Relaxed point defects in Ga6Te5Se (Cmc21)

Each is one defect in a periodic cell, named by the atoms that it adds and removes. Nearby atoms may have rearranged, and its site needn't be the most stable one. Unless it was free, the lattice is the bulk crystal's, which may come from another functional.

One Ga vacancy (Ga35Se6Te30, charge -1), loosely relaxed in r2SCAN+rVV10:
71
Lattice="-12.0655 0 0 -6.0327 10.4498 0 0 0 -16.7736" pbc="T T T"
Te -10.094 5.878 -15.165
Te -4.07 2.381 -15.139
Te -14.147 5.933 -15.078
Te -8.049 2.302 -15.027
Se -5.99 5.843 -14.885
Se -12.187 9.312 -14.926
Te -8.02 9.394 -14.939
Se -12.127 2.275 -14.77
Te -16.332 9.459 -14.481
Ga -14.064 3.535 -13.896
Ga -10.15 3.515 -13.895
Ga -7.993 6.92 -13.873
Ga -10.235 10.448 -13.891
Ga -6.046 3.606 -13.799
Ga -12.089 7.094 -13.815
Ga -7.963 0.006 -13.605
Ga -4.128 6.922 -13.602
Ga -0.25 0.238 -13.056
Ga -14.023 3.454 -11.484
Ga -9.989 3.524 -11.478
Ga -10.021 10.429 -11.476
Ga -5.983 3.517 -11.354
Ga -7.999 6.905 -11.448
Ga -12.035 7.015 -11.37
Ga -16.019 6.944 -11.172
Ga -14.009 10.385 -11.175
Te -11.983 1.946 -10.753
Te -7.686 9.43 -10.762
Te -3.947 2.294 -10.154
Te -8.011 2.364 -10.101
Te -13.934 5.69 -10.072
Te -10.024 5.806 -10.141
Te -6.043 5.797 -10.001
Te -15.976 9.227 -9.956
Te -11.891 9.279 -9.998
Te -1.998 1.136 -6.705
Te -10.072 1.178 -6.685
Te -4.02 4.643 -6.678
Te -14.055 8.096 -6.679
Te -10.026 8.122 -6.652
Te -8.063 4.64 -6.632
Se -6.034 1.155 -6.541
Se -12.059 4.631 -6.511
Se -6.047 8.122 -6.528
Ga -7.977 0.038 -5.456
Ga -4.093 0.048 -5.429
Ga -6.034 3.38 -5.428
Ga -13.997 3.507 -5.434
Ga -10.144 3.518 -5.379
Ga -12.052 6.86 -5.393
Ga -7.952 7.011 -5.375
Ga -4.104 7.018 -5.435
Ga -6.03 10.344 -5.417
Ga -8.034 0.006 -3.024
Ga -4.054 0.006 -2.999
Ga -6.05 3.428 -2.998
Ga -14.06 3.48 -3.004
Ga -10.098 3.475 -2.951
Ga -12.061 6.906 -2.959
Ga -4.061 6.978 -3.007
Ga -6.047 10.389 -2.982
Ga -8 6.975 -2.944
Te -4.04 4.637 -1.767
Te -14.093 8.128 -1.75
Te -10.067 1.125 -1.722
Te -6.053 1.135 -1.673
Te -2.022 1.15 -1.73
Te -8.048 4.622 -1.71
Te -10.057 8.133 -1.719
Te -12.098 4.61 -1.622
Te -6.015 8.117 -1.607

One Ga vacancy (Ga35Se6Te30, charge -3), loosely relaxed in r2SCAN+rVV10:
71
Lattice="-12.0655 0 0 -6.0327 10.4498 0 0 0 -16.7736" pbc="T T T"
Te -8.06 2.3 -14.985
Te -4.016 2.348 -14.991
Te -14.059 5.801 -15.021
Te -10.03 5.82 -15.003
Te -16.081 9.3 -14.997
Se -12.087 2.293 -14.851
Se -6.01 5.829 -14.874
Se -12.036 9.283 -14.915
Te -7.943 9.364 -14.922
Ga -13.917 3.429 -13.785
Ga -10.23 3.412 -13.796
Ga -6.049 3.604 -13.782
Ga -7.951 7.001 -13.791
Ga -4.062 6.979 -13.79
Ga -12.049 7.076 -13.791
Ga -14.008 10.328 -13.785
Ga -10.085 10.363 -13.81
Ga -11.936 0.094 -12.489
Ga -13.996 3.448 -11.351
Ga -10.161 3.441 -11.356
Ga -6.046 3.548 -11.352
Ga -8.022 7.037 -11.36
Ga -10.028 10.409 -11.377
Ga -16.071 7 -11.348
Ga -12.042 7.016 -11.343
Ga -14.047 10.369 -11.346
Te -7.9 9.401 -10.275
Te -8.054 2.309 -10.158
Te -12.082 2.254 -10.065
Te -4.031 2.331 -10.14
Te -14.045 5.795 -10.113
Te -10.028 5.806 -10.128
Te -16.085 9.301 -10.144
Te -6.026 5.842 -10.037
Te -12.013 9.3 -10.004
Te -10.066 1.17 -6.657
Te -2.024 1.152 -6.657
Te -14.09 8.118 -6.677
Te -10.046 8.137 -6.667
Te -8.06 4.631 -6.641
Te -4.029 4.651 -6.637
Se -6.051 1.156 -6.485
Se -12.081 4.646 -6.505
Se -6.048 8.127 -6.493
Ga -7.991 0.027 -5.394
Ga -4.105 0.041 -5.386
Ga -6.041 3.385 -5.384
Ga -14 3.522 -5.391
Ga -10.158 3.53 -5.382
Ga -12.069 6.879 -5.395
Ga -7.978 7.01 -5.386
Ga -4.103 7.027 -5.384
Ga -6.041 10.358 -5.388
Ga -6.059 3.426 -2.954
Ga -14.059 3.475 -2.956
Ga -12.094 6.912 -2.957
Ga -8.036 6.973 -2.951
Ga -14.079 10.441 -2.956
Ga -10.099 10.44 -2.954
Ga -10.115 3.477 -2.949
Ga -4.067 6.984 -2.95
Ga -6.063 10.396 -2.947
Te -10.085 1.141 -1.688
Te -2.039 1.142 -1.679
Te -8.068 4.627 -1.695
Te -4.046 4.631 -1.717
Te -14.098 8.115 -1.672
Te -10.08 8.109 -1.688
Te -6.058 1.135 -1.616
Te -12.091 4.62 -1.595
Te -6.059 8.108 -1.593

One Ga vacancy (Ga35Se6Te30, charge -2, atomic moments summing to 0.7 μB), loosely relaxed in r2SCAN+rVV10:
71
Lattice="-12.0655 0 0 -6.0327 10.4498 0 0 0 -16.7736" pbc="T T T"
Te -14.051 5.818 -15.061
Te -8.048 2.313 -15.007
Te -4.01 2.352 -15.023
Te -10.036 5.844 -15.048
Se -6.016 5.821 -14.886
Se -12.032 9.282 -14.937
Te -16.143 9.347 -14.81
Te -7.903 9.389 -14.791
Se -12.069 2.211 -14.661
Ga -13.947 3.458 -13.795
Ga -10.176 3.461 -13.803
Ga -6.035 3.596 -13.787
Ga -4.063 6.927 -13.781
Ga -7.962 6.953 -13.782
Ga -12.052 7.078 -13.797
Ga -13.957 10.364 -13.782
Ga -10.117 10.397 -13.804
Ga -12.012 0.026 -12.499
Ga -14.044 3.493 -11.371
Ga -10.083 3.499 -11.377
Ga -6.029 3.545 -11.35
Ga -8.029 6.971 -11.352
Ga -14.001 10.413 -11.352
Ga -10.073 10.435 -11.374
Ga -16.068 6.938 -11.348
Ga -12.046 7.022 -11.345
Te -7.898 9.394 -10.382
Te -12.069 2.165 -10.317
Te -16.132 9.33 -10.32
Te -8.035 2.328 -10.128
Te -4.021 2.336 -10.111
Te -14.029 5.804 -10.07
Te -10.051 5.814 -10.083
Te -6.024 5.828 -10.015
Te -12.022 9.294 -9.979
Te -2.02 1.146 -6.662
Te -10.071 1.164 -6.664
Te -10.047 8.133 -6.651
Te -8.06 4.632 -6.637
Te -4.03 4.65 -6.633
Te -14.098 8.116 -6.648
Se -6.05 1.157 -6.492
Se -12.081 4.638 -6.496
Se -6.052 8.127 -6.496
Ga -7.989 0.041 -5.395
Ga -4.107 0.046 -5.386
Ga -6.042 3.383 -5.384
Ga -14.006 3.514 -5.39
Ga -10.151 3.521 -5.382
Ga -12.068 6.874 -5.389
Ga -7.973 7.007 -5.378
Ga -4.121 7.02 -5.376
Ga -6.041 10.354 -5.385
Ga -8.047 0.002 -2.961
Ga -4.063 -0.001 -2.955
Ga -6.06 3.427 -2.953
Ga -14.062 3.474 -2.956
Ga -10.105 3.472 -2.951
Ga -12.092 6.913 -2.95
Ga -8.028 6.975 -2.945
Ga -4.08 6.981 -2.946
Ga -6.061 10.393 -2.947
Te -10.087 1.139 -1.686
Te -2.033 1.143 -1.677
Te -8.068 4.629 -1.695
Te -4.046 4.631 -1.717
Te -14.102 8.12 -1.687
Te -10.077 8.117 -1.694
Te -6.057 1.134 -1.62
Te -12.086 4.617 -1.606
Te -6.057 8.114 -1.579

One Te vacancy (Ga36Se6Te29, charge +2), relaxed in r2SCAN+rVV10:
71
Lattice="-12.0655 0 0 -6.0327 10.4498 0 0 0 -16.7736" pbc="T T T"
Te -14.062 5.802 -15.074
Te -9.981 5.76 -15.056
Te -16.055 9.348 -15.062
Te -4.086 2.338 -15.045
Te -8.04 9.307 -15.049
Se -12.035 2.333 -14.877
Se -6.029 5.807 -14.883
Se -12.054 9.3 -14.893
Ga -12.064 0.093 -13.763
Ga -14.011 3.454 -13.796
Ga -4.061 6.937 -13.809
Ga -12.039 7.024 -13.818
Ga -7.948 6.952 -13.756
Ga -10.118 10.42 -13.755
Ga -10.308 3.549 -13.654
Ga -5.794 3.746 -13.611
Ga -13.983 10.122 -13.649
Ga -14.054 3.465 -11.358
Ga -12.034 6.988 -11.381
Ga -4.031 6.957 -11.371
Ga -12.066 0.025 -11.334
Ga -7.999 6.979 -11.329
Ga -10.058 10.442 -11.328
Ga -8.003 0.032 -11.23
Ga -10.024 3.432 -11.224
Ga -6.055 3.532 -11.19
Te -4.004 2.326 -10.066
Te -14.052 5.81 -10.146
Te -10.034 5.808 -10.095
Te -16.08 9.28 -10.091
Te -8.031 9.297 -10.066
Te -12.071 2.324 -10.012
Te -8.016 2.315 -9.963
Te -6.005 5.861 -9.979
Te -12.041 9.271 -10.025
Te -10.08 1.162 -6.7
Te -2.039 1.151 -6.693
Te -8.062 4.644 -6.691
Te -4.025 4.656 -6.705
Te -14.094 8.105 -6.703
Te -10.065 8.13 -6.697
Se -6.05 1.159 -6.576
Se -12.088 4.646 -6.572
Se -6.053 8.126 -6.566
Ga -7.977 0.038 -5.477
Ga -6.034 3.383 -5.468
Ga -14.005 3.529 -5.457
Ga -10.164 3.535 -5.458
Ga -12.074 6.864 -5.451
Ga -6.053 10.345 -5.451
Ga -4.132 0.046 -5.447
Ga -7.971 7.015 -5.446
Ga -4.124 7.018 -5.448
Ga -8.043 0.002 -3.046
Ga -4.083 0.005 -3.013
Ga -6.054 3.428 -3.037
Ga -14.066 3.493 -3.026
Ga -10.107 3.487 -3.029
Ga -12.089 6.913 -3.019
Ga -8.035 6.973 -3.012
Ga -4.069 6.975 -3.02
Ga -6.056 10.4 -3.014
Te -10.071 1.154 -1.781
Te -2.037 1.154 -1.775
Te -8.062 4.619 -1.782
Te -4.049 4.633 -1.79
Te -14.096 8.123 -1.776
Te -10.084 8.115 -1.771
Te -6.079 1.147 -1.693
Te -12.086 4.627 -1.681
Te -6.051 8.111 -1.675

One Te vacancy (Ga36Se6Te29, charge -2), loosely relaxed in r2SCAN+rVV10:
71
Lattice="-12.0655 0 0 -6.0327 10.4498 0 0 0 -16.7736" pbc="T T T"
Se -11.961 2.278 -15.103
Te -10.032 5.855 -15.057
Te -8.063 9.276 -15.075
Te -7.974 2.354 -15.044
Te -16.053 9.244 -15.04
Te -3.906 2.358 -14.91
Te -14.02 5.73 -14.895
Se -5.973 5.794 -14.891
Se -12.071 9.309 -14.904
Ga -12.051 0.12 -13.803
Ga -10.141 3.431 -13.793
Ga -7.922 6.918 -13.828
Ga -13.999 10.429 -13.804
Ga -10.137 10.388 -13.76
Ga -5.98 3.579 -13.728
Ga -4.059 6.904 -13.724
Ga -12.025 7.103 -13.738
Ga -13.75 3.313 -13.625
Ga -8.131 0.072 -11.377
Ga -0.317 0.436 -11.353
Ga -7.984 6.948 -11.407
Ga -4.117 0.014 -11.319
Ga -13.053 2.908 -11.27
Ga -6.003 3.507 -11.285
Ga -10.576 3.565 -11.346
Ga -16.066 6.967 -11.281
Ga -12.101 7.099 -11.294
Te -8.257 2.425 -10.222
Te -3.838 2.361 -10.186
Te -13.988 5.679 -10.161
Te -10.042 5.901 -10.154
Te -8.098 9.257 -10.168
Te -16.261 9.458 -10.2
Te -6.023 5.828 -9.999
Te -12.179 9.404 -9.999
Te -2.003 1.148 -6.687
Te -10.073 1.172 -6.661
Te -8.065 4.625 -6.66
Te -4.028 4.646 -6.684
Te -14.105 8.115 -6.701
Te -10.063 8.135 -6.683
Se -6.053 1.17 -6.536
Se -12.075 4.624 -6.537
Se -6.049 8.131 -6.519
Ga -7.974 0.033 -5.43
Ga -4.114 0.055 -5.436
Ga -6.034 3.39 -5.414
Ga -14.009 3.518 -5.426
Ga -10.15 3.527 -5.389
Ga -12.08 6.864 -5.447
Ga -7.978 7.005 -5.425
Ga -4.114 7.01 -5.422
Ga -6.038 10.351 -5.396
Ga -8.029 0.006 -2.996
Ga -4.064 0.013 -3.006
Ga -6.051 3.423 -2.98
Ga -14.06 3.48 -2.993
Ga -10.105 3.481 -2.961
Ga -12.093 6.903 -3.015
Ga -8.038 6.97 -2.995
Ga -4.069 6.966 -2.992
Ga -6.05 10.394 -2.964
Te -10.091 8.119 -1.765
Te -10.067 1.14 -1.717
Te -2.035 1.147 -1.723
Te -8.059 4.635 -1.723
Te -4.038 4.628 -1.737
Te -14.089 8.109 -1.743
Te -6.043 1.133 -1.637
Te -12.094 4.631 -1.637
Te -6.056 8.096 -1.637

One Te vacancy (Ga36Se6Te29, charge -4), loosely relaxed in r2SCAN+rVV10:
71
Lattice="-12.0655 0 0 -6.0327 10.4498 0 0 0 -16.7736" pbc="T T T"
Te -4.076 2.289 -15.045
Te -9.87 5.489 -14.971
Te -14.027 5.77 -15.016
Se -11.947 9.114 -15.018
Te -7.989 9.208 -15.044
Te -15.954 9.399 -15.013
Se -12.07 2.291 -14.908
Se -5.923 5.822 -14.855
Ga -8.022 0.953 -14.298
Ga -6.642 3.326 -14.224
Ga -12.009 0.067 -13.856
Ga -11.872 6.965 -13.903
Ga -10.148 10.317 -13.931
Ga -9.793 2.87 -13.756
Ga -1.965 3.352 -13.84
Ga -7.886 6.827 -13.814
Ga -16.116 7.025 -13.839
Ga -8.044 0.32 -11.751
Ga -6.143 3.478 -11.639
Ga -11.993 7.025 -11.461
Ga -10.056 10.434 -11.492
Ga -12.012 0.069 -11.409
Ga -1.991 3.448 -11.406
Ga -7.971 6.95 -11.372
Ga -16.063 7.026 -11.415
Ga -10.026 3.525 -11.343
Te -12.129 9.367 -10.258
Te -4.053 2.317 -10.221
Te -14.019 5.821 -10.196
Te -8.011 9.316 -10.172
Te -15.984 9.384 -10.218
Te -5.954 5.805 -10.105
Te -12.085 2.335 -10.014
Te -10.031 5.905 -10.044
Te -8.019 2.401 -9.945
Te -2.044 1.139 -6.61
Te -10.09 1.157 -6.614
Te -8.07 4.669 -6.637
Te -4.036 4.652 -6.637
Te -14.102 8.122 -6.629
Te -10.076 8.149 -6.631
Se -6.062 1.147 -6.476
Se -12.103 4.648 -6.439
Se -6.064 8.139 -6.442
Ga -7.994 0.044 -5.357
Ga -6.059 3.381 -5.381
Ga -10.146 3.537 -5.367
Ga -4.124 7.015 -5.355
Ga -4.139 0.043 -5.308
Ga -14.037 3.507 -5.347
Ga -12.076 6.893 -5.346
Ga -8.008 7.018 -5.345
Ga -6.058 10.366 -5.318
Ga -8.046 0.006 -2.913
Ga -4.102 -0.001 -2.862
Ga -6.076 3.415 -2.937
Ga -10.108 3.487 -2.934
Ga -2.018 3.467 -2.907
Ga -12.094 6.924 -2.902
Ga -8.049 6.979 -2.911
Ga -4.079 6.959 -2.92
Ga -6.068 10.4 -2.882
Te -8.073 4.622 -1.659
Te -4.067 4.619 -1.667
Te -2.042 1.143 -1.606
Te -10.078 1.168 -1.645
Te -12.094 4.617 -1.577
Te -14.116 8.113 -1.647
Te -10.084 8.094 -1.612
Te -6.056 8.098 -1.559
Te -6.102 1.154 -1.519

One Te vacancy (Ga36Se6Te29, charge +1, atomic moments summing to 0.5 μB), relaxed in r2SCAN+rVV10:
71
Lattice="-12.0655 0 0 -6.0327 10.4498 0 0 0 -16.7736" pbc="T T T"
Te -14.059 5.803 -15.064
Te -8.051 9.293 -15.055
Te -4.075 2.345 -15.019
Te -9.982 5.727 -15.017
Te -16.057 9.337 -15.044
Se -11.984 2.33 -14.871
Se -6.024 5.793 -14.868
Se -12.09 9.345 -14.868
Ga -12.072 0.097 -13.797
Ga -9.965 3.33 -13.757
Ga -13.951 3.45 -13.802
Ga -7.956 6.936 -13.775
Ga -4.063 6.932 -13.798
Ga -12.039 7.04 -13.817
Ga -10.126 10.413 -13.775
Ga -14.02 10.359 -13.692
Ga -5.922 3.665 -13.648
Ga -12.08 0.035 -11.364
Ga -14.04 3.484 -11.367
Ga -12.05 7.005 -11.378
Ga -4.029 6.953 -11.363
Ga -10.047 3.444 -11.289
Ga -8.008 6.983 -11.348
Ga -10.062 10.433 -11.348
Ga -8.015 0.057 -11.247
Ga -6.095 3.506 -11.212
Te -4.005 2.33 -10.111
Te -14.053 5.815 -10.121
Te -10.044 5.815 -10.113
Te -16.094 9.288 -10.112
Te -8.035 9.301 -10.078
Te -12.075 2.323 -10.022
Te -6.017 5.847 -10.004
Te -12.052 9.29 -10.029
Te -8.05 2.327 -9.937
Te -2.036 1.15 -6.68
Te -10.079 1.165 -6.69
Te -8.06 4.643 -6.681
Te -4.032 4.654 -6.699
Te -14.092 8.112 -6.697
Te -10.067 8.134 -6.686
Se -6.054 1.157 -6.567
Se -12.088 4.641 -6.565
Se -6.055 8.127 -6.559
Ga -7.979 0.04 -5.458
Ga -6.037 3.38 -5.455
Ga -4.133 0.05 -5.435
Ga -14.01 3.53 -5.447
Ga -10.162 3.535 -5.446
Ga -12.076 6.86 -5.446
Ga -7.974 7.016 -5.438
Ga -4.124 7.019 -5.445
Ga -6.049 10.345 -5.439
Ga -8.036 0.007 -3.027
Ga -4.086 0.003 -3.004
Ga -6.06 3.431 -3.025
Ga -14.064 3.493 -3.017
Ga -10.111 3.488 -3.017
Ga -12.091 6.912 -3.015
Ga -8.035 6.972 -3.005
Ga -4.074 6.971 -3.017
Ga -6.057 10.4 -3.002
Te -10.072 1.154 -1.766
Te -2.043 1.153 -1.765
Te -8.068 4.622 -1.766
Te -4.049 4.63 -1.779
Te -14.101 8.118 -1.772
Te -10.085 8.111 -1.764
Te -6.071 1.153 -1.671
Te -12.087 4.63 -1.669
Te -6.052 8.11 -1.666

One Te vacancy (Ga36Se6Te29, charge -1, atomic moments summing to 0.6 μB), relaxed in r2SCAN+rVV10:
71
Lattice="-12.0655 0 0 -6.0327 10.4498 0 0 0 -16.7736" pbc="T T T"
Se -12.006 2.307 -15.136
Te -8.002 2.347 -14.995
Te -10.039 5.855 -15.012
Te -16.06 9.279 -15.002
Te -8.057 9.283 -15.034
Te -3.953 2.357 -14.94
Te -14.041 5.772 -14.936
Se -5.987 5.81 -14.886
Se -12.064 9.307 -14.905
Ga -12.061 0.176 -13.848
Ga -10.192 3.421 -13.835
Ga -7.921 6.921 -13.785
Ga -13.975 10.415 -13.766
Ga -10.149 10.399 -13.753
Ga -13.823 3.36 -13.703
Ga -5.995 3.603 -13.727
Ga -4.078 6.915 -13.728
Ga -12.046 7.111 -13.732
Ga -12.261 0.425 -11.385
Ga -10.509 3.479 -11.376
Ga -7.978 6.952 -11.362
Ga -8.072 0.04 -11.343
Ga -13.236 3.019 -11.316
Ga -5.988 3.527 -11.289
Ga -4.01 6.929 -11.288
Ga -12.069 7.083 -11.292
Ga -10.123 10.441 -11.315
Te -3.812 2.35 -10.178
Te -8.223 2.397 -10.196
Te -13.962 5.638 -10.168
Te -8.036 9.307 -10.158
Te -16.219 9.436 -10.183
Te -10.047 5.83 -10.148
Te -6.016 5.821 -9.962
Te -12.131 9.371 -9.96
Te -2.003 1.149 -6.682
Te -10.082 1.174 -6.672
Te -8.066 4.624 -6.659
Te -4.029 4.644 -6.671
Te -14.103 8.108 -6.695
Te -10.059 8.13 -6.682
Se -6.052 1.166 -6.544
Se -12.077 4.623 -6.541
Se -6.053 8.128 -6.526
Ga -7.98 0.039 -5.443
Ga -4.115 0.052 -5.439
Ga -6.039 3.383 -5.417
Ga -14.006 3.518 -5.423
Ga -10.154 3.527 -5.396
Ga -12.077 6.858 -5.446
Ga -7.976 7.003 -5.421
Ga -4.121 7.012 -5.421
Ga -6.039 10.346 -5.403
Ga -8.028 0.003 -3.01
Ga -4.067 0.005 -3.009
Ga -6.05 3.428 -2.985
Ga -14.063 3.486 -2.991
Ga -10.105 3.484 -2.967
Ga -12.093 6.909 -3.013
Ga -8.032 6.97 -2.99
Ga -4.072 6.966 -2.992
Ga -6.053 10.39 -2.971
Te -10.087 8.115 -1.759
Te -10.066 1.137 -1.735
Te -6.048 1.135 -1.651
Te -2.039 1.146 -1.736
Te -8.059 4.633 -1.726
Te -4.041 4.631 -1.736
Te -14.096 8.113 -1.747
Te -12.093 4.637 -1.641
Te -6.053 8.099 -1.632

One Se vacancy (Ga36Se5Te30, charge -2), loosely relaxed in r2SCAN+rVV10:
71
Lattice="-12.0655 0 0 -6.0327 10.4498 0 0 0 -16.7736" pbc="T T T"
Te -8.22 2.42 -14.999
Te -3.892 2.363 -15.014
Te -14.033 5.736 -15.023
Te -10.032 5.938 -15.028
Te -8.124 9.227 -15.043
Te -16.246 9.441 -14.985
Se -12.184 9.387 -14.95
Se -6.038 5.825 -14.948
Ga -12.959 2.83 -13.895
Ga -10.523 3.578 -13.867
Ga -6.011 3.568 -13.893
Ga -4.075 6.942 -13.893
Ga -12.123 7.151 -13.876
Ga -10.207 10.443 -13.884
Ga -8.076 0.047 -13.805
Ga -0.322 0.364 -13.823
Ga -7.939 6.922 -13.761
Ga -13.812 3.362 -11.618
Ga -5.985 3.524 -11.457
Ga -4.021 6.924 -11.456
Ga -12.068 0.03 -11.385
Ga -8.05 0.013 -11.37
Ga -10.072 3.49 -11.416
Ga -12.037 7.062 -11.436
Ga -10.089 10.407 -11.443
Ga -7.994 6.951 -11.337
Te -3.896 2.352 -10.312
Te -14.021 5.718 -10.303
Te -7.976 2.359 -10.145
Te -5.984 5.793 -10.052
Te -10.061 5.85 -10.111
Te -16.075 9.225 -10.131
Te -12.08 9.329 -10.052
Te -8.072 9.282 -10.101
Te -11.968 2.29 -9.925
Te -2.032 1.149 -6.628
Te -10.041 1.155 -6.633
Te -8.048 4.632 -6.64
Te -4.022 4.639 -6.628
Te -14.083 8.101 -6.645
Te -10.071 8.134 -6.609
Se -6.036 1.152 -6.477
Se -12.083 4.638 -6.481
Se -6.044 8.115 -6.487
Ga -7.964 0.023 -5.37
Ga -6.036 3.378 -5.37
Ga -14.004 3.517 -5.363
Ga -10.142 3.528 -5.384
Ga -12.082 6.859 -5.36
Ga -7.977 7.003 -5.378
Ga -4.105 7.009 -5.37
Ga -6.036 10.35 -5.39
Ga -4.11 0.05 -5.345
Ga -10.106 3.48 -2.956
Ga -6.055 10.394 -2.958
Ga -4.075 0.016 -2.914
Ga -6.052 3.424 -2.936
Ga -14.063 3.482 -2.928
Ga -12.103 6.908 -2.927
Ga -8.034 6.968 -2.95
Ga -4.06 6.964 -2.939
Ga -14.045 10.435 -2.939
Te -10.076 1.141 -1.715
Te -2.013 1.145 -1.665
Te -8.069 4.629 -1.696
Te -4.047 4.628 -1.682
Te -14.104 8.109 -1.652
Te -10.085 8.112 -1.702
Te -6.062 1.15 -1.567
Te -12.077 4.613 -1.581
Te -6.052 8.107 -1.612

One Se vacancy (Ga36Se5Te30, charge -1, atomic moments summing to 0.6 μB), relaxed in r2SCAN+rVV10:
71
Lattice="-12.0655 0 0 -6.0327 10.4498 0 0 0 -16.7736" pbc="T T T"
Te -3.857 2.346 -15.005
Te -8.189 2.392 -14.993
Te -13.996 5.673 -15.011
Se -6.012 5.812 -14.97
Te -10.029 5.865 -15.027
Se -12.138 9.342 -14.987
Te -8.066 9.268 -15.046
Te -16.203 9.421 -14.996
Ga -13.241 3.003 -13.876
Ga -5.99 3.58 -13.872
Ga -4.071 6.911 -13.874
Ga -12.078 7.121 -13.869
Ga -10.182 10.404 -13.881
Ga -8.018 0.006 -13.83
Ga -12.293 0.41 -13.817
Ga -10.494 3.489 -13.819
Ga -7.921 6.918 -13.802
Ga -13.889 3.402 -11.51
Ga -8.013 0.002 -11.403
Ga -12.074 0.113 -11.361
Ga -10.131 3.466 -11.359
Ga -5.996 3.537 -11.437
Ga -4.031 6.938 -11.441
Ga -7.982 6.955 -11.379
Ga -12.053 7.063 -11.431
Ga -10.106 10.419 -11.445
Te -3.948 2.339 -10.251
Te -8.007 2.349 -10.175
Te -14.04 5.766 -10.244
Te -10.053 5.848 -10.151
Te -16.082 9.275 -10.178
Te -8.06 9.296 -10.156
Te -5.994 5.807 -10.053
Te -12.073 9.323 -10.042
Te -12.021 2.325 -9.87
Te -2.033 1.143 -6.623
Te -10.042 1.15 -6.626
Te -8.05 4.628 -6.643
Te -4.025 4.639 -6.638
Te -14.087 8.105 -6.635
Te -10.068 8.133 -6.622
Se -6.044 1.15 -6.479
Se -12.082 4.641 -6.486
Se -6.045 8.116 -6.495
Ga -7.965 0.024 -5.362
Ga -4.116 0.046 -5.352
Ga -6.036 3.377 -5.377
Ga -14.006 3.519 -5.376
Ga -10.144 3.527 -5.386
Ga -12.076 6.861 -5.367
Ga -7.975 7.002 -5.386
Ga -4.112 7.006 -5.377
Ga -6.037 10.343 -5.387
Ga -10.098 3.479 -2.96
Ga -8.033 6.967 -2.956
Ga -6.05 10.39 -2.957
Ga -4.073 0.007 -2.92
Ga -6.057 3.422 -2.944
Ga -14.063 3.483 -2.944
Ga -12.096 6.908 -2.934
Ga -4.065 6.963 -2.949
Ga -14.05 10.443 -2.93
Te -10.08 1.145 -1.71
Te -2.011 1.146 -1.682
Te -8.067 4.63 -1.699
Te -4.048 4.625 -1.7
Te -14.103 8.106 -1.669
Te -10.081 8.108 -1.7
Te -6.054 1.149 -1.572
Te -12.075 4.609 -1.6
Te -6.052 8.104 -1.614

One interstitial Ga atom (Ga37Se6Te30, charge +1), relaxed in r2SCAN+rVV10:
73
Lattice="-12.0655 0 0 -6.0327 10.4498 0 0 0 -16.7736" pbc="T T T"
Ga -12.054 0.222 -16.726
Te -8.049 2.316 -15.005
Te -4.007 2.323 -15.002
Te -14.076 5.799 -14.992
Te -10.051 5.808 -14.988
Se -6.038 5.799 -14.85
Te -16.071 9.292 -14.864
Te -8.052 9.279 -14.857
Se -12.062 9.295 -14.838
Se -12.065 2.308 -14.709
Ga -14.045 3.46 -13.691
Ga -10.086 3.457 -13.696
Ga -6.029 3.569 -13.75
Ga -7.965 6.86 -13.69
Ga -4.11 6.857 -13.705
Ga -12.067 7.067 -13.729
Ga -13.943 10.441 -13.689
Ga -10.178 10.437 -13.692
Ga -12.064 0.075 -13.539
Ga -14.063 3.47 -11.267
Ga -10.062 3.47 -11.268
Ga -6.022 3.52 -11.314
Ga -8.019 6.93 -11.267
Ga -4.061 6.943 -11.278
Ga -12.061 7.014 -11.301
Ga -14.053 10.445 -11.265
Ga -10.089 10.443 -11.267
Ga -12.067 0.042 -11.134
Te -14.067 5.814 -10.06
Te -8.015 2.33 -10.038
Te -4.033 2.327 -10.028
Te -10.069 5.806 -10.032
Te -6.032 5.794 -9.955
Te -16.066 9.267 -10
Te -12.068 9.295 -9.955
Te -8.069 9.26 -10.014
Te -12.058 2.372 -9.921
Te -2.045 1.164 -6.756
Te -10.029 1.183 -6.743
Te -8.043 4.634 -6.739
Te -4.023 4.645 -6.721
Te -14.078 8.09 -6.736
Te -10.066 8.114 -6.733
Se -6.044 8.091 -6.651
Se -6.03 1.17 -6.644
Se -12.073 4.66 -6.625
Ga -6.038 10.333 -5.621
Ga -7.932 0.028 -5.544
Ga -4.129 0.039 -5.52
Ga -6.036 3.371 -5.494
Ga -13.982 3.537 -5.512
Ga -10.151 3.557 -5.512
Ga -12.067 6.857 -5.466
Ga -7.966 7.007 -5.505
Ga -4.116 7.016 -5.499
Ga -6.045 10.386 -3.213
Ga -6.039 3.421 -3.065
Ga -14.038 3.562 -3.086
Ga -10.089 3.563 -3.09
Ga -8.041 6.967 -3.076
Ga -4.025 6.969 -3.073
Ga -13.972 10.414 -3.119
Ga -10.165 10.412 -3.097
Ga -12.077 6.899 -3.027
Te -10.03 1.156 -1.977
Te -2.048 1.155 -1.945
Te -8.04 4.637 -1.798
Te -4.035 4.638 -1.813
Te -14.084 8.124 -1.786
Te -10.064 8.113 -1.792
Te -6.038 8.131 -1.768
Te -6.045 1.142 -1.7
Te -12.066 4.611 -1.672
